Relaxed structures from a DFT study of S substituting for Co at the Σ5 (310)[001] symmetric tilt grain boundary in fluorite CoSi2

They can include metastable forms and reference structures, such as a clean host or a free molecule. Learned potentials proposed many of the starting structures, and made any amorphous part.

A slab (Co57SSi116, net moment 0.3 μB), relaxed in r2SCAN with the first 30 atoms held:
174
Lattice="10.6311 0 0 0 8.4046 0 0 0 37.41" pbc="T T F"
Co 8.067 4.074 16.045
Si 1.344 8.139 16.164
Si 9.346 8.125 16.172
Si 1.404 2.187 16.713
Si 9.239 2.201 16.705
Co 5.44 6.574 16.734
Si 6.723 2.365 16.77
Si 3.931 2.54 16.78
Co 0.066 6.302 16.896
Co 10.599 3.744 17.556
Si 6.369 4.648 17.812
Co 4.032 4.795 17.834
Si 8.862 5.316 17.937
Co 2.718 0.79 18.036
Si 1.79 5.16 17.973
Si 3.649 7.077 18.015
Si 7.239 7.159 17.986
Co 8.003 0.861 18.071
Si 0.05 6.97 18.975
Si 9.291 2.719 19.149
Si 6.713 2.516 19.182
Si 1.285 2.681 19.154
Si 3.923 2.696 19.159
Co 5.461 6.512 19.225
Co 7.825 4.416 19.842
Si 6.624 0.042 19.986
Si 4.031 0.055 19.976
Si 9.226 0.244 19.969
Si 1.411 0.268 19.961
Co 2.617 4.339 19.97
Si 10.624 1.451 6.503
Co 5.286 1.534 6.809
Si 9.371 5.75 6.824
Si 1.227 5.726 6.863
Si 3.938 5.678 6.881
Co 2.613 4.083 7.545
Co 7.977 4.1 7.561
Si 1.392 8.197 7.587
Si 9.22 8.179 7.566
Si 3.966 8.306 7.597
Si 6.633 8.35 7.654
Co 5.323 6.604 8.298
Si 1.301 2.383 8.418
Si 3.968 2.435 8.4
Si 6.642 2.422 8.401
Si 9.283 2.43 8.397
Co -0.001 6.636 8.542
Si 3.979 4.898 9.248
Si 6.645 4.932 9.205
Si 9.268 4.924 9.246
Co 2.662 0.712 9.265
Co 7.988 0.727 9.274
Si 1.341 4.91 9.27
Co 5.308 3.253 10.104
Co 10.616 3.251 10.077
Si 4.024 7.426 10.056
Si 6.633 7.428 10.064
Si 1.349 7.46 10.143
Si 9.289 7.468 10.154
Si 1.318 1.562 10.93
Si 3.993 1.557 10.922
Si 6.641 1.575 10.928
Si 9.313 1.562 10.945
Co 2.695 5.77 10.935
Co 7.941 5.765 10.936
Si 1.345 4.071 11.759
Si 3.99 4.077 11.795
Si 6.628 4.087 11.775
Si 9.278 4.07 11.752
Co 0.015 8.284 11.821
Co 5.321 8.269 11.762
Co 2.665 2.381 12.606
Co 7.961 2.402 12.62
Si 1.354 6.593 12.634
Si 9.294 6.599 12.62
Si 3.992 6.599 12.668
Si 6.652 6.604 12.656
Si 9.287 0.722 13.434
Co 10.615 4.896 13.412
Si 1.37 0.692 13.461
Si 4.014 0.725 13.472
Si 6.625 0.729 13.463
Co 5.31 4.905 13.506
Si 1.278 3.176 14.248
Si 9.322 3.198 14.279
Si 3.928 3.255 14.292
Si 6.683 3.259 14.304
Co 8.011 7.484 14.347
Co 2.679 7.458 14.372
Si 6.72 5.722 15.085
Si 9.32 5.747 15.105
Si 1.323 5.762 15.054
Co 10.623 1.396 15.155
Co 5.31 1.634 15.222
Si 3.959 5.67 15.24
Si 6.65 8.329 15.946
Co 2.46 4.047 15.96
Si 4.025 8.332 15.982
Co 5.304 1.788 20.723
Co 10.595 1.865 20.807
Si 1.34 6 20.835
Si 9.252 6.008 20.799
Si 3.962 5.981 20.882
Si 6.669 6.015 21.015
Si 9.23 3.545 21.622
Co 2.643 7.726 21.642
Si 1.318 3.53 21.663
Si 3.976 3.489 21.665
Si 6.601 3.498 21.66
Co 7.991 7.735 21.68
Si 1.305 0.999 22.494
Si 3.978 1.003 22.496
Si 6.617 0.995 22.503
Si 9.293 1.022 22.507
Co 10.585 5.198 22.475
Co 5.289 5.161 22.573
Co 2.642 2.679 23.328
Co 7.945 2.69 23.32
Si 1.312 6.87 23.338
Si 3.952 6.869 23.355
Si 6.623 6.888 23.375
Si 9.284 6.878 23.367
Co 5.287 0.159 24.182
Co 10.612 0.16 24.168
Si 3.956 4.334 24.225
Si 6.628 4.342 24.232
Si 1.291 4.355 24.184
Si 9.288 4.351 24.198
Si 1.306 1.843 24.994
Si 9.276 1.849 25.018
Si 3.978 1.854 25.022
Si 6.615 1.851 25.024
Co 7.942 6.038 25.041
Co 2.629 6.021 25.055
Si 1.345 7.758 25.815
Si 9.24 7.757 25.836
Co 5.303 3.531 25.929
Co 10.63 3.497 25.92
Si 3.953 7.734 25.859
Si 6.594 7.717 25.884
Co 2.637 1.043 26.693
Co 7.92 1.025 26.707
Si 3.912 5.176 26.748
Si 6.648 5.209 26.741
Si 9.292 5.198 26.691
Si 1.335 5.165 26.765
Co 10.629 6.909 27.409
Si 1.27 2.646 27.616
Si 9.308 2.64 27.58
Si 3.987 2.674 27.562
Si 6.652 2.737 27.641
Co 5.215 6.869 27.597
Si 1.276 0.156 28.3
Si 6.614 0.115 28.36
Si 9.233 0.111 28.357
Si 3.934 0.216 28.39
Co 8.087 4.443 28.423
Co 2.623 4.319 28.59
Si 6.462 5.934 29.183
Si 1.244 6.071 29.202
Si 9.462 6.099 29.173
Si 3.799 6.182 29.205
Co 10.555 1.709 29.344
Co 5.328 1.787 29.336
Si 4.362 3.691 29.896
Si 8.899 3.163 30.029
Co 7.923 7.595 30.009
Co 2.515 7.808 30.004
Si 1.836 2.83 30.089
Co 6.685 3.583 30.268
Si 7.175 1.254 30.542
Si 3.601 1.227 30.686
Si 7.889 5.467 30.971
S 0.038 2.868 31.345

A slab (Co57SSi116, net moment 0.9 μB), relaxed in r2SCAN with the first 30 atoms held:
174
Lattice="10.6311 0 0 0 8.4046 0 0 0 37.41" pbc="T T F"
Co 8.067 4.074 16.045
Si 1.344 8.139 16.164
Si 9.346 8.125 16.172
Si 1.404 2.187 16.713
Si 9.239 2.201 16.705
Co 5.44 6.574 16.734
Si 6.723 2.365 16.77
Si 3.931 2.54 16.78
Co 0.066 6.302 16.896
Co 10.599 3.744 17.556
Si 6.369 4.648 17.812
Co 4.032 4.795 17.834
Si 8.862 5.316 17.937
Co 2.718 0.79 18.036
Si 1.79 5.16 17.973
Si 3.649 7.077 18.015
Si 7.239 7.159 17.986
Co 8.003 0.861 18.071
Si 0.05 6.97 18.975
Si 9.291 2.719 19.149
Si 6.713 2.516 19.182
Si 1.285 2.681 19.154
Si 3.923 2.696 19.159
Co 5.461 6.512 19.225
Co 7.825 4.416 19.842
Si 6.624 0.042 19.986
Si 4.031 0.055 19.976
Si 9.226 0.244 19.969
Si 1.411 0.268 19.961
Co 2.617 4.339 19.97
S 6.359 3.327 6.289
Si 0.102 1.483 6.51
Si 9.473 5.736 6.839
Si 4.712 4.808 6.885
Si 1.288 5.685 6.863
Co 2.727 4.046 7.543
Co 8.028 4.144 7.517
Si 9.334 8.182 7.549
Si 1.473 8.171 7.568
Si 6.746 8.074 7.662
Si 3.99 8.282 7.702
Co 5.319 6.521 8.236
Si 3.971 2.353 8.418
Si 6.609 2.439 8.364
Si 9.326 2.463 8.386
Si 1.344 2.394 8.454
Co 0.06 6.652 8.559
Co 7.928 0.761 9.124
Si 6.704 4.939 9.238
Co 2.675 0.711 9.324
Si 1.367 4.893 9.253
Si 3.959 4.915 9.292
Si 9.31 4.944 9.259
Co 5.338 3.235 10.042
Co 10.629 3.248 10.088
Si 4.043 7.398 10.069
Si 6.622 7.43 10.072
Si 9.276 7.491 10.11
Si 1.368 7.466 10.169
Si 6.652 1.548 10.927
Si 1.316 1.573 10.947
Si 9.29 1.563 10.89
Co 7.953 5.792 10.94
Si 4.01 1.573 10.955
Co 2.693 5.762 10.951
Si 9.278 4.078 11.747
Si 1.345 4.074 11.771
Si 4.011 4.057 11.776
Si 6.636 4.086 11.757
Co 5.33 8.265 11.777
Co 10.621 8.295 11.791
Co 2.669 2.384 12.618
Co 7.966 2.39 12.602
Si 1.341 6.6 12.634
Si 9.298 6.605 12.623
Si 3.993 6.595 12.676
Si 6.657 6.599 12.663
Si 9.287 0.719 13.435
Co 10.611 4.898 13.418
Si 1.356 0.693 13.452
Si 4.017 0.724 13.477
Si 6.628 0.728 13.469
Co 5.315 4.891 13.489
Si 1.278 3.177 14.253
Si 9.32 3.195 14.272
Si 3.929 3.255 14.3
Si 6.691 3.253 14.296
Co 8.012 7.482 14.347
Co 2.67 7.461 14.366
Si 6.715 5.718 15.081
Si 9.317 5.744 15.107
Si 1.322 5.763 15.054
Co 10.623 1.397 15.156
Co 5.312 1.635 15.223
Si 3.966 5.674 15.228
Si 6.649 8.327 15.946
Co 2.462 4.052 15.963
Si 4.023 8.327 15.977
Co 5.304 1.787 20.725
Co 10.595 1.866 20.807
Si 1.343 6.003 20.832
Si 9.252 6.01 20.798
Si 3.96 5.982 20.881
Si 6.673 6.018 21.014
Si 9.229 3.545 21.624
Co 2.646 7.728 21.643
Si 1.321 3.53 21.664
Si 3.979 3.489 21.665
Si 6.601 3.497 21.659
Co 7.99 7.737 21.681
Si 1.31 1.005 22.491
Si 3.985 0.997 22.504
Si 6.614 0.993 22.511
Si 9.291 1.024 22.507
Co 10.588 5.202 22.469
Co 5.29 5.163 22.566
Co 2.651 2.676 23.328
Co 7.937 2.689 23.323
Si 1.319 6.869 23.339
Si 3.961 6.873 23.354
Si 6.624 6.886 23.379
Si 9.28 6.877 23.367
Co 5.294 0.154 24.202
Co 10.617 0.159 24.159
Si 3.959 4.335 24.221
Si 6.621 4.341 24.232
Si 1.303 4.362 24.171
Si 9.281 4.356 24.18
Si 1.31 1.842 24.99
Si 9.273 1.842 25.01
Si 3.982 1.856 25.027
Si 6.615 1.854 25.036
Co 7.934 6.031 25.048
Co 2.648 6.024 25.055
Si 1.357 7.762 25.808
Si 9.239 7.757 25.817
Co 5.295 3.547 25.937
Co 10.622 3.507 25.879
Si 3.973 7.719 25.892
Si 6.587 7.698 25.916
Co 2.644 1.032 26.689
Co 7.926 0.999 26.708
Si 1.308 5.205 26.722
Si 9.295 5.204 26.677
Si 3.903 5.182 26.776
Si 6.67 5.193 26.771
Co 10.626 6.971 27.405
Si 9.303 2.638 27.535
Si 1.286 2.66 27.563
Si 3.955 2.694 27.564
Si 6.65 2.715 27.612
Co 5.243 6.833 27.667
Si 1.266 0.21 28.345
Si 6.637 0.118 28.397
Si 3.932 0.201 28.386
Si 9.239 0.172 28.42
Co 8.12 4.363 28.45
Co 2.524 4.349 28.565
Si 9.394 6.151 29.03
Si 1.229 6.142 29.168
Co 5.305 1.801 29.27
Co 10.579 1.845 29.3
Si 6.542 5.894 29.252
Si 3.79 6.161 29.254
Si 4.199 3.628 29.944
Co 2.517 7.827 30.05
Si 8.759 2.901 30.14
Co 10.58 4.326 30.05
Co 7.922 7.539 30.075
Si 1.772 2.872 30.152
Co 6.56 3.639 30.224
Si 6.991 1.157 30.643
Si 3.636 1.241 30.691
Si 8.254 5.231 30.915

A slab (Co57SSi116, net moment 2.2 μB), relaxed in r2SCAN with the first 30 atoms held:
174
Lattice="10.6311 0 0 0 8.4046 0 0 0 37.41" pbc="T T F"
Co 8.067 4.074 16.045
Si 1.344 8.139 16.164
Si 9.346 8.125 16.172
Si 1.404 2.187 16.713
Si 9.239 2.201 16.705
Co 5.44 6.574 16.734
Si 6.723 2.365 16.77
Si 3.931 2.54 16.78
Co 0.066 6.302 16.896
Co 10.599 3.744 17.556
Si 6.369 4.648 17.812
Co 4.032 4.795 17.834
Si 8.862 5.316 17.937
Co 2.718 0.79 18.036
Si 1.79 5.16 17.973
Si 3.649 7.077 18.015
Si 7.239 7.159 17.986
Co 8.003 0.861 18.071
Si 0.05 6.97 18.975
Si 9.291 2.719 19.149
Si 6.713 2.516 19.182
Si 1.285 2.681 19.154
Si 3.923 2.696 19.159
Co 5.461 6.512 19.225
Co 7.825 4.416 19.842
Si 6.624 0.042 19.986
Si 4.031 0.055 19.976
Si 9.226 0.244 19.969
Si 1.411 0.268 19.961
Co 2.617 4.339 19.97
S 6.699 3.008 6.134
Si 0.023 1.438 6.489
Co 5.336 1.53 6.798
Si 9.335 5.754 6.845
Si 1.215 5.694 6.866
Si 3.842 5.785 6.913
Co 7.999 4.056 7.47
Co 2.6 4.082 7.561
Si 1.405 8.213 7.604
Si 9.21 8.2 7.559
Si 3.943 8.311 7.567
Si 6.602 8.315 7.676
Co 5.301 6.6 8.349
Si 1.304 2.381 8.431
Si 3.968 2.404 8.38
Si 6.642 2.407 8.424
Si 9.31 2.43 8.407
Co 10.63 6.646 8.507
Co 7.978 0.751 9.248
Si 3.974 4.887 9.239
Si 6.677 4.942 9.164
Si 9.276 4.923 9.239
Co 2.657 0.717 9.29
Si 1.33 4.91 9.279
Co 10.617 3.247 10.09
Co 5.333 3.255 10.062
Si 4.016 7.436 10.07
Si 6.631 7.438 10.078
Si 1.345 7.451 10.139
Si 9.282 7.473 10.136
Si 1.316 1.563 10.94
Si 4.007 1.572 10.918
Si 6.643 1.567 10.945
Si 9.306 1.56 10.944
Co 2.69 5.764 10.934
Co 7.944 5.765 10.928
Si 1.351 4.068 11.762
Si 4.001 4.071 11.776
Si 6.628 4.087 11.763
Si 9.271 4.069 11.751
Co 0.008 8.279 11.809
Co 5.32 8.276 11.778
Co 2.672 2.38 12.607
Co 7.958 2.4 12.626
Si 1.35 6.594 12.631
Si 6.652 6.603 12.649
Si 9.292 6.598 12.616
Si 3.99 6.597 12.662
Si 9.291 0.721 13.431
Co 10.614 4.894 13.408
Si 1.363 0.692 13.454
Si 4.012 0.725 13.479
Si 6.625 0.729 13.473
Co 5.311 4.903 13.5
Si 1.28 3.175 14.247
Si 9.322 3.198 14.28
Si 3.931 3.255 14.291
Si 6.68 3.261 14.305
Co 8.012 7.483 14.343
Co 2.674 7.457 14.37
Si 6.718 5.723 15.082
Si 9.321 5.745 15.102
Si 1.319 5.761 15.052
Co 10.624 1.398 15.156
Co 5.31 1.634 15.226
Si 3.961 5.674 15.234
Si 6.651 8.327 15.945
Co 2.462 4.048 15.958
Si 4.023 8.328 15.979
Co 5.303 1.786 20.726
Co 10.596 1.866 20.807
Si 1.343 6.003 20.834
Si 9.254 6.011 20.798
Si 3.958 5.981 20.878
Si 6.676 6.02 21.012
Si 9.231 3.546 21.622
Co 2.645 7.729 21.641
Si 1.321 3.53 21.666
Si 3.976 3.488 21.666
Si 6.601 3.497 21.656
Co 7.991 7.736 21.682
Si 1.312 1.008 22.488
Si 3.984 0.998 22.505
Si 6.615 0.993 22.508
Si 9.297 1.02 22.512
Co 10.589 5.204 22.472
Co 5.29 5.163 22.559
Co 2.649 2.676 23.335
Co 7.939 2.689 23.318
Si 1.323 6.87 23.339
Si 3.965 6.877 23.348
Si 6.626 6.884 23.381
Si 9.285 6.882 23.37
Co 0.001 0.162 24.162
Co 5.294 0.155 24.2
Si 3.959 4.339 24.219
Si 6.626 4.344 24.221
Si 1.299 4.36 24.179
Si 9.277 4.358 24.176
Si 1.319 1.843 25.011
Si 9.27 1.835 25.004
Si 3.988 1.859 25.03
Si 6.615 1.856 25.031
Co 2.655 6.029 25.046
Co 7.936 6.031 25.054
Si 9.258 7.749 25.816
Si 1.372 7.771 25.819
Co 10.596 3.503 25.88
Co 5.298 3.556 25.923
Si 3.98 7.713 25.896
Si 6.587 7.698 25.91
Co 2.678 1.03 26.711
Co 7.926 0.983 26.692
Si 1.3 5.209 26.689
Si 9.283 5.2 26.69
Si 3.906 5.196 26.787
Si 6.662 5.187 26.768
Co 0.009 6.964 27.408
Si 1.263 2.628 27.543
Si 9.274 2.634 27.548
Si 3.988 2.709 27.578
Si 6.656 2.709 27.583
Co 5.254 6.855 27.683
Si 1.29 0.2 28.363
Si 3.979 0.231 28.422
Si 6.657 0.157 28.411
Si 9.258 0.164 28.407
Co 2.467 4.322 28.48
Co 8.065 4.353 28.495
Si 9.44 6.136 29.039
Si 6.669 6.044 29.169
Si 1.275 6.124 29.175
Co 10.559 1.835 29.279
Co 5.375 1.876 29.342
Si 3.846 6.073 29.318
Si 4.074 3.62 29.939
Co 10.547 4.283 29.977
Si 1.739 2.86 30.142
Co 8.001 7.546 30.09
Co 2.581 7.824 30.062
Si 8.648 2.879 30.154
Si 7.05 1.093 30.653
Si 3.692 1.268 30.735
Si 8.265 5.204 30.867

A slab (Co57SSi116, net moment 0.9 μB), relaxed in r2SCAN with the first 30 atoms held:
174
Lattice="10.6311 0 0 0 8.4046 0 0 0 37.41" pbc="T T F"
Co 8.067 4.074 16.045
Si 1.344 8.139 16.164
Si 9.346 8.125 16.172
Si 1.404 2.187 16.713
Si 9.239 2.201 16.705
Co 5.44 6.574 16.734
Si 6.723 2.365 16.77
Si 3.931 2.54 16.78
Co 0.066 6.302 16.896
Co 10.599 3.744 17.556
Si 6.369 4.648 17.812
Co 4.032 4.795 17.834
Si 8.862 5.316 17.937
Co 2.718 0.79 18.036
Si 1.79 5.16 17.973
Si 3.649 7.077 18.015
Si 7.239 7.159 17.986
Co 8.003 0.861 18.071
Si 0.05 6.97 18.975
Si 9.291 2.719 19.149
Si 6.713 2.516 19.182
Si 1.285 2.681 19.154
Si 3.923 2.696 19.159
Co 5.461 6.512 19.225
Co 7.825 4.416 19.842
Si 6.624 0.042 19.986
Si 4.031 0.055 19.976
Si 9.226 0.244 19.969
Si 1.411 0.268 19.961
Co 2.617 4.339 19.97
S 6.687 2.88 6.257
Si 0.053 1.479 6.504
Si 4.04 5.527 6.841
Si 9.409 5.719 6.84
Si 1.258 5.715 6.879
Co 8.034 4.068 7.466
Co 2.616 4.061 7.574
Si 1.44 8.205 7.579
Si 9.275 8.21 7.556
Si 6.796 8.165 7.657
Si 3.939 8.343 7.688
Co 5.3 6.652 8.246
Si 6.622 2.366 8.334
Si 3.942 2.384 8.362
Si 9.319 2.44 8.432
Si 1.304 2.377 8.464
Co 0.011 6.661 8.525
Si 6.686 4.954 9.146
Co 7.957 0.757 9.234
Si 3.984 4.924 9.238
Si 9.286 4.935 9.246
Co 2.644 0.714 9.349
Si 1.338 4.914 9.28
Co 5.341 3.232 9.982
Co 10.619 3.259 10.107
Si 4.032 7.423 10.075
Si 6.625 7.432 10.078
Si 9.278 7.481 10.139
Si 1.344 7.45 10.158
Si 4.014 1.584 10.932
Si 6.642 1.564 10.947
Si 9.302 1.562 10.94
Co 2.708 5.764 10.935
Co 7.935 5.769 10.922
Si 1.301 1.577 10.966
Si 4.017 4.059 11.749
Si 6.62 4.076 11.73
Si 1.357 4.082 11.772
Si 9.263 4.079 11.757
Co 0.003 8.282 11.813
Co 5.323 8.276 11.781
Co 2.679 2.39 12.612
Co 7.955 2.4 12.622
Si 1.352 6.592 12.633
Si 6.652 6.601 12.649
Si 9.289 6.594 12.614
Si 3.994 6.597 12.669
Si 9.284 0.723 13.438
Co 10.612 4.896 13.414
Si 1.366 0.695 13.458
Si 4.014 0.726 13.48
Si 6.624 0.729 13.475
Co 5.313 4.89 13.478
Si 1.282 3.177 14.25
Si 9.32 3.197 14.278
Si 3.933 3.257 14.295
Si 6.683 3.258 14.301
Co 8.009 7.48 14.342
Co 2.675 7.458 14.37
Si 6.71 5.718 15.074
Si 9.317 5.745 15.105
Si 1.321 5.762 15.053
Co 10.624 1.396 15.156
Co 5.31 1.634 15.226
Si 3.97 5.673 15.225
Si 6.649 8.326 15.945
Co 2.465 4.052 15.96
Si 4.024 8.328 15.98
Co 5.304 1.787 20.725
Co 10.595 1.866 20.807
Si 1.343 6.003 20.832
Si 9.252 6.01 20.798
Si 3.96 5.982 20.881
Si 6.673 6.018 21.014
Si 9.229 3.545 21.624
Co 2.646 7.728 21.644
Si 1.321 3.53 21.664
Si 3.979 3.489 21.665
Si 6.601 3.497 21.659
Co 7.99 7.737 21.681
Si 1.309 1.005 22.491
Si 3.985 0.997 22.504
Si 6.614 0.993 22.511
Si 9.291 1.024 22.507
Co 10.588 5.202 22.469
Co 5.29 5.163 22.566
Co 2.651 2.676 23.328
Co 7.937 2.689 23.322
Si 1.319 6.87 23.339
Si 3.961 6.873 23.354
Si 6.624 6.886 23.379
Si 9.28 6.877 23.367
Co 5.294 0.154 24.202
Co 10.617 0.159 24.159
Si 3.959 4.335 24.221
Si 6.621 4.341 24.232
Si 1.303 4.363 24.171
Si 9.281 4.356 24.18
Si 1.31 1.843 24.989
Si 9.273 1.843 25.01
Si 3.982 1.856 25.027
Si 6.615 1.854 25.036
Co 7.934 6.031 25.048
Co 2.648 6.024 25.054
Si 1.357 7.762 25.808
Si 9.239 7.757 25.817
Co 5.295 3.547 25.937
Co 10.622 3.508 25.879
Si 3.974 7.72 25.892
Si 6.587 7.698 25.916
Co 2.644 1.032 26.689
Co 7.926 0.999 26.708
Si 1.308 5.205 26.722
Si 9.295 5.204 26.677
Si 3.903 5.182 26.776
Si 6.67 5.193 26.771
Co 10.626 6.971 27.404
Si 9.303 2.638 27.535
Si 1.286 2.66 27.563
Si 3.955 2.694 27.564
Si 6.65 2.716 27.612
Co 5.243 6.834 27.667
Si 1.266 0.21 28.345
Si 6.637 0.118 28.397
Si 3.932 0.201 28.386
Si 9.239 0.172 28.419
Co 8.12 4.363 28.449
Co 2.524 4.349 28.565
Si 9.394 6.151 29.03
Si 1.229 6.142 29.167
Co 5.305 1.801 29.27
Co 10.579 1.845 29.3
Si 6.542 5.894 29.252
Si 3.791 6.161 29.255
Si 4.199 3.628 29.944
Co 10.581 4.327 30.05
Co 2.517 7.827 30.05
Si 8.759 2.901 30.141
Co 7.922 7.539 30.076
Si 1.772 2.871 30.152
Co 6.561 3.64 30.224
Si 6.991 1.157 30.643
Si 3.636 1.241 30.692
Si 8.255 5.231 30.915
